Relaxed surfaces of Y2Ni2In (P4/mbm)

Miller indices refer to the conventional cell with roughly a = 7.4 Å, c = 3.7 Å. A slab's termination, or an adsorbate's site, needn't be the most stable one. Unless it was free, the lattice is the bulk crystal's, which may come from another functional.

A (201) slab (8 In, 16 Ni and 16 Y atoms), relaxed in r2SCAN:
40
Lattice="7.3742 0 0 0 10.3839 0 0 0 24.2999" pbc="T T F"
Ni 6.306 1.769 7.927
Y 4.971 4.192 7.931
Ni 4.755 6.961 7.927
Y 6.09 9.384 7.931
In 3.671 1.205 8.298
In 0.016 6.397 8.298
Y 1.277 3.422 8.659
Y 2.41 8.614 8.659
Ni 0.883 0.644 8.792
Ni 2.804 5.836 8.792
Ni 6.498 4.414 10.132
Ni 4.564 9.606 10.132
Y 6.088 1.585 10.523
Y 4.974 6.777 10.523
In 3.68 3.792 10.805
In 0.007 8.984 10.805
Y 2.343 0.822 11.244
Y 1.344 6.014 11.244
Ni 0.868 3.219 11.393
Ni 2.819 8.411 11.393
Ni 4.555 1.793 12.907
Ni 6.506 6.985 12.907
Y 6.03 4.19 13.056
Y 5.031 9.382 13.056
In 7.367 1.221 13.495
In 3.694 6.413 13.495
Y 2.401 3.427 13.777
Y 1.287 8.619 13.777
Ni 2.811 0.598 14.168
Ni 0.876 5.79 14.168
Ni 4.57 4.368 15.508
Ni 6.491 9.56 15.508
Y 4.964 1.59 15.641
Y 6.097 6.782 15.641
In 7.358 3.807 16.002
In 3.703 8.999 16.002
Y 1.284 0.82 16.369
Ni 2.619 3.244 16.373
Y 2.403 6.012 16.369
Ni 1.068 8.436 16.373

A (211) slab (20 In, 40 Ni and 40 Y atoms), relaxed in r2SCAN:
100
Lattice="10.3839 0 0 5.147 15.6356 0 0 0 27.543" pbc="T T F"
In 1.1 0.411 7.899
Y 11.32 7.188 8.569
Y 13.782 14.947 8.571
Ni 8.473 7.47 8.737
Ni 10.987 15.289 8.73
Y 8.554 13.9 8.799
Y 1.584 3.439 8.938
Ni 4.378 3.76 8.872
In 9.011 4.795 8.864
Y 5.993 6.109 8.857
Ni 6.885 11.533 8.858
In 11.542 12.594 8.859
Y 4.143 11.226 8.991
Ni 9.641 1.974 9.111
Ni 5.769 13.625 9.121
Y 6.801 2.395 9.336
Ni 3.13 5.676 9.339
Ni 12.063 9.955 9.295
Y 9.335 10.188 9.363
In 3.804 1.268 9.88
In 6.391 9.084 9.953
Ni 8.445 0.713 10.875
Ni 7.04 4.609 10.909
Y 3.44 8.014 10.888
Ni 11.029 8.496 10.904
Ni 9.601 12.425 10.92
Y 0.837 0.181 10.975
Y 8.632 7.026 11.279
In 14.193 13.439 11.342
Y 11.218 14.846 11.262
In 11.613 5.64 11.351
Y 6.788 12.093 11.426
Y 4.236 4.24 11.461
Ni 5.797 6.648 11.538
Ni 8.395 14.465 11.519
Ni 1.846 2.786 11.592
Ni 4.408 10.599 11.611
Y 9.418 3.243 11.731
Y 11.98 11.083 11.774
In 6.492 2.157 12.581
In 9.036 9.994 12.598
Y 3.462 1.054 13.312
Y 6.03 8.879 13.316
Ni 3.202 9.368 13.347
Ni 0.636 1.57 13.376
Ni 9.633 5.467 13.468
Ni 12.201 13.285 13.496
Y 8.655 0.002 13.724
Y 11.215 7.843 13.723
Y 6.799 5.146 13.82
In 3.815 6.495 13.771
Y 9.359 12.988 13.819
In 6.389 14.313 13.771
Ni 10.961 15.341 14.047
Ni 8.382 7.523 14.075
Ni 4.429 3.621 14.196
Y 1.601 4.111 14.227
Ni 6.994 11.42 14.167
Y 4.168 11.936 14.231
In 8.978 2.996 14.945
In 11.522 10.832 14.962
Y 6.034 1.906 15.769
Y 8.597 9.746 15.812
Ni 3.223 2.39 15.932
Ni 12.218 6.341 16.005
Ni 5.785 10.204 15.951
Ni 14.767 14.16 16.024
Y 0.842 0.897 16.117
Y 3.395 8.75 16.082
In 6.402 7.349 16.192
In 8.968 15.186 16.201
Y 9.382 5.964 16.264
Y 11.943 13.78 16.281
Ni 8.414 0.565 16.623
Ni 6.985 4.494 16.639
Ni 10.975 8.38 16.634
Y 6.793 12.809 16.568
Y 4.191 4.975 16.655
Ni 9.57 12.277 16.668
In 11.624 3.905 17.59
In 14.211 11.722 17.663
Y 8.68 2.802 18.18
Ni 5.952 3.034 18.248
Ni 4.501 7.313 18.204
Y 11.213 10.595 18.207
Ni 8.374 11.015 18.432
Ni 7.009 15 18.422
Y 3.487 1.763 18.552
Y 6.047 9.551 18.605
In 6.472 0.396 18.684
Ni 0.746 1.457 18.685
Y 12.022 6.881 18.686
In 9.004 8.194 18.679
Ni 3.253 9.229 18.671
Y 14.608 14.725 18.744
Ni 9.541 5.519 18.806
Ni 12.175 13.336 18.813
Y 6.695 5.802 18.974
Y 9.379 13.679 18.972
In 6.531 12.578 19.644

A (001) slab (6 In, 12 Ni and 12 Y atoms), relaxed in r2SCAN with the first 10 atoms held:
30
Lattice="7.3742 0 0 0 7.3742 0 0 0 24.4384" pbc="T T F"
Y 2.377 1.31 11.305
Y 6.064 2.377 11.305
Y 1.31 4.997 11.305
Y 4.997 6.064 11.305
In 0 0 13.133
Ni 4.548 0.861 13.133
Ni 0.861 2.826 13.133
In 3.687 3.687 13.133
Ni 6.513 4.548 13.133
Ni 2.826 6.513 13.133
Y 2.374 1.313 7.77
Y 6.061 2.374 7.77
Y 1.313 5 7.77
Y 5 6.061 7.77
In 0 0 9.448
Ni 4.562 0.875 9.353
Ni 0.875 2.812 9.353
In 3.687 3.687 9.448
Ni 6.499 4.562 9.353
Ni 2.812 6.499 9.353
Y 2.389 1.298 14.995
Y 6.077 2.389 14.995
Y 1.298 4.985 14.995
Y 4.985 6.077 14.995
Ni 4.558 0.871 16.708
Ni 0.871 2.817 16.708
Ni 6.504 4.558 16.708
Ni 2.817 6.504 16.708
In 0 0 16.825
In 3.687 3.687 16.825

A (100) slab (4 In, 8 Ni and 8 Y atoms), relaxed in r2SCAN:
20
Lattice="3.6553 0 0 0 7.3742 0 0 0 28.9809" pbc="T T F"
Y 0 6.269 7.773
Ni 1.828 1.018 8.254
In 1.828 3.678 8.937
Ni 1.828 6.407 9.699
Y 0 1.259 10.285
Y 0 4.969 11.36
Ni 1.828 2.795 11.739
In 1.828 7.335 12.664
Ni 1.828 4.497 13.495
Y 0 2.333 13.956
Y 0 6.02 15.025
Ni 1.828 0.81 15.486
In 1.828 3.647 16.317
Ni 1.828 6.482 17.242
Y 0 1.282 17.621
Y 0 4.946 18.696
Ni 1.828 2.72 19.282
In 1.828 7.365 20.044
Ni 1.828 4.705 20.727
Y 0 2.582 21.208
